Relaxed structures from a DFT study of a vacancy of Sn in SnO2 (P42/mnm)

They can include metastable forms, forms that only their symmetry keeps from distorting, and reference structures, such as a clean host or a free molecule. Many lattices were held, and may come from another functional. Learned potentials proposed many of the starting structures, and made any amorphous part.

A supercell with the defect (80 O and 39 Sn atoms, charge -1, net moment 1 μB), relaxed in HSE06:
119
Lattice="9.5191 -4.7596 -6.4013 -4.7596 -9.5191 6.4013 -9.5191 4.7596 -6.4013" pbc="T T T"
O 0.917 -0.916 -11.18
O -3.39 1.512 -9.651
O 1.51 -3.39 -9.628
O -1.51 -1.479 -9.631
Sn -2.45 -2.447 -8.152
O 0.877 -1.06 -8.102
O -3.798 -5.618 -7.999
O -0.927 -3.789 -7.997
O 3.815 -3.819 -8.003
Sn 2.322 -2.338 -8
O -3.785 -0.919 -7.991
O -5.674 0.869 -7.992
Sn -4.745 -9.503 -6.354
O -3.297 -8.022 -6.401
O -1.459 -6.183 -6.403
O 3.277 -6.213 -6.403
Sn -4.759 -4.762 -6.408
Sn 0.012 -4.746 -6.397
Sn 4.721 -4.736 -6.405
O 1.483 -3.353 -6.392
O 6.227 -3.321 -6.425
O -3.147 -3.137 -6.394
O -6.199 -1.478 -6.406
Sn -4.761 -0.013 -6.39
O -8.036 1.433 -6.386
O -3.388 1.503 -6.405
O -1.512 -0.371 -5.649
O -5.679 -8.598 -4.79
O -0.921 -8.578 -4.808
O 3.792 -8.623 -4.811
Sn -7.129 -7.16 -4.819
Sn -2.367 -7.118 -4.784
Sn 2.368 -7.136 -4.802
Sn 7.136 -7.13 -4.837
O 0.892 -5.688 -4.787
O 5.662 -5.683 -4.819
O -3.8 -5.614 -4.821
O -5.631 -3.793 -4.833
O -0.906 -3.762 -4.803
O 3.804 -3.848 -4.804
Sn -7.151 -2.386 -4.809
Sn 2.355 -2.358 -4.793
O -8.593 -0.94 -4.804
O -3.854 -0.949 -4.773
O -5.685 0.907 -4.804
Sn -7.157 2.391 -4.784
Sn -2.381 -2.367 -4.668
O 0.953 -1.013 -4.656
O 6.159 -8.092 -3.277
O -6.259 -6.152 -3.253
O -1.408 -11.007 -3.219
Sn 4.728 -9.559 -3.23
Sn -0.02 -9.51 -3.191
O 1.466 -8.067 -3.199
O -3.286 -8.029 -3.211
O -1.464 -6.189 -3.177
O 3.324 -6.235 -3.201
Sn -9.489 -4.8 -3.209
Sn -4.786 -4.759 -3.199
Sn 0.001 -4.753 -3.178
Sn 4.758 -4.748 -3.218
O 1.498 -3.363 -3.156
O -8.044 -3.322 -3.206
O -3.325 -3.306 -3.156
O -6.228 -1.47 -3.2
O -10.99 -1.448 -3.219
Sn 0.136 -0.126 -3.155
Sn -9.514 -0.002 -3.216
Sn -4.808 0.013 -3.185
O -3.304 1.44 -3.235
Sn -4.752 -9.508 -3.074
O -1.461 -1.47 -3.107
O -5.806 -8.577 -1.728
Sn 2.394 -11.947 -1.621
O 0.967 -10.449 -1.622
O -0.895 -8.594 -1.601
O 3.873 -8.588 -1.606
Sn -7.121 -7.176 -1.634
Sn -2.42 -7.165 -1.553
Sn 2.374 -7.14 -1.603
O -8.564 -5.671 -1.588
O -3.855 -5.654 -1.618
O 0.942 -5.682 -1.596
O -10.444 -3.837 -1.62
O -5.701 -3.836 -1.589
O -0.915 -3.811 -1.589
Sn -11.889 -2.37 -1.613
Sn -7.156 -2.386 -1.6
Sn -2.402 -2.381 -1.554
Sn 2.415 -2.416 -1.582
O -8.633 -0.937 -1.606
O -3.866 -0.92 -1.594
O 0.98 -0.949 -1.502
O -1.418 -11.019 0.001
O 3.334 -10.998 -0.034
Sn -0.01 -9.543 -0.008
O 1.477 -8.084 -0.009
O -3.268 -7.993 0.014
O -10.947 -6.239 0.015
O -6.238 -6.236 0.016
O -1.411 -6.169 -0.004
Sn -4.773 -4.796 -0.003
Sn 0.01 -4.755 0.002
Sn -9.539 -4.747 -0.016
O -8.088 -3.286 -0.001
O -3.328 -3.309 0.009
O -1.463 -1.443 0.003
O 0.955 -10.445 1.569
O -5.927 -8.922 1.562
O -0.883 -8.612 1.619
Sn -2.383 -7.175 1.555
Sn -7.245 -7.089 1.555
O -3.841 -5.669 1.601
O -8.606 -5.623 1.6
O -0.914 -3.817 1.604
O -6.182 -6.315 3.147
O -1.395 -11.027 3.24
O -3.349 -8.026 3.205
O -5.646 -8.639 4.776
